Relaxed structures: I4/mmm Ba2ZnN2(001) on I-42m Cu2ZnSiTe4(001)

2 cells of Ba2ZnN2(001) on 1 of Cu2ZnSiTe4(001), with [110] along [100]; the film is strained by +1.5% and +1.5% in the plane and −0.7% along its normal. The learned potential PET-MAD placed the film on the substrate, for up to three pairs of terminations. DFT then relaxed up to 6 Å on each side of the interface, with the rest of the substrate held and the rest of the film rigid, and the same atoms of each slab alone.

The interface (16 Ba, 8 Cu, 16 N, 4 Si, 16 Te and 12 Zn atoms), relaxed in r2SCAN+rVV10:
72
Lattice="5.952 0 0 0 5.952 0 0 0 60.48" pbc="T T F"
Cu 2.96 0.035 6.528
Te 4.754 1.608 6.664
Te 1.218 4.357 6.664
Zn 2.974 2.969 8.166
Si 5.948 5.951 8.238
Te 1.46 1.437 9.766
Te 4.487 4.514 9.763
Cu 2.976 0 11.193
Cu 0 2.976 11.193
Te 4.416 1.536 12.618
Te 1.536 4.416 12.618
Zn 0 0 14.154
Si 2.976 2.976 14.154
Te 1.536 1.536 15.69
Te 4.416 4.416 15.69
Cu 2.976 0 17.116
Cu 0 2.976 17.116
Te 4.512 1.44 18.541
Te 1.44 4.512 18.541
Si 0 0 20.077
Zn 2.976 2.976 20.077
Te 1.44 1.44 21.613
Te 4.512 4.512 21.613
Cu 2.976 0 23.038
Cu 0 2.976 23.038
Te 4.424 1.527 24.457
Te 1.526 4.427 24.456
Zn 0.003 0.006 26.014
Si 2.978 2.982 25.979
Te 1.591 1.528 27.536
Te 4.36 4.441 27.537
Cu 5.918 2.95 28.97
Ba 2.968 3.055 30.567
Ba 0.108 5.936 30.553
N 5.801 2.815 30.821
N 2.587 5.589 31.144
Zn 0.073 3.046 32.617
Zn 3.037 0.063 32.819
N 0.196 3.178 34.418
Ba 0.142 0.156 34.648
N 3.298 0.321 34.592
Ba 3.133 3.119 34.648
Ba 3.14 0.165 37.088
Ba 0.164 3.141 37.088
N 0.164 0.163 37.256
N 3.139 3.139 37.256
Zn 0.164 0.164 39.081
Zn 3.14 3.14 39.081
N 0.164 0.164 40.907
N 3.14 3.14 40.907
Ba 3.141 0.166 41.073
Ba 0.165 3.142 41.073
Ba 0.164 0.165 43.503
Ba 3.14 3.141 43.503
N 3.139 0.163 43.67
N 0.164 3.139 43.67
Zn 3.14 0.164 45.496
Zn 0.164 3.14 45.496
N 3.14 0.164 47.321
N 0.164 3.14 47.321
Ba 0.165 0.166 47.488
Ba 3.141 3.142 47.488
Ba 3.139 0.165 49.898
Ba 0.163 3.141 49.898
N 0.16 0.165 50.028
N 3.136 3.141 50.028
Zn 0.171 0.164 51.846
Zn 3.147 3.14 51.846
N 0.185 0.162 53.652
N 3.161 3.138 53.652
Ba 3.159 0.169 54.006
Ba 0.183 3.145 54.006

The strained slab of I4/mmm Ba2ZnN2(001) alone (16 Ba, 16 N and 8 Zn atoms), relaxed in r2SCAN+rVV10:
40
Lattice="5.952 0 0 0 5.952 0 0 0 38.4" pbc="T T F"
Ba 0.262 0.067 7.562
Ba 3.238 3.043 7.561
N 0.598 2.682 7.878
N 3.574 5.657 7.878
Zn 3.248 0.083 9.622
Zn 0.272 3.058 9.622
N 3.059 0.306 11.415
N 0.083 3.282 11.415
Ba 0.192 0.184 11.574
Ba 3.168 3.16 11.574
Ba 3.154 0.203 13.994
Ba 0.178 3.179 13.994
N 0.177 0.2 14.161
N 3.153 3.176 14.161
Zn 0.178 0.202 15.987
Zn 3.154 3.178 15.987
N 0.178 0.202 17.812
N 3.154 3.178 17.812
Ba 3.155 0.204 17.979
Ba 0.178 3.18 17.979
Ba 0.178 0.203 20.408
Ba 3.154 3.179 20.408
N 3.153 0.2 20.576
N 0.177 3.176 20.576
Zn 3.154 0.202 22.401
Zn 0.178 3.178 22.401
N 3.154 0.202 24.227
N 0.178 3.178 24.227
Ba 0.178 0.204 24.393
Ba 3.155 3.18 24.393
Ba 3.153 0.202 26.803
Ba 0.177 3.178 26.803
N 0.174 0.203 26.934
N 3.15 3.179 26.934
Zn 0.185 0.202 28.752
Zn 3.161 3.178 28.752
N 0.199 0.2 30.558
N 3.175 3.176 30.558
Ba 3.172 0.206 30.912
Ba 0.196 3.182 30.912
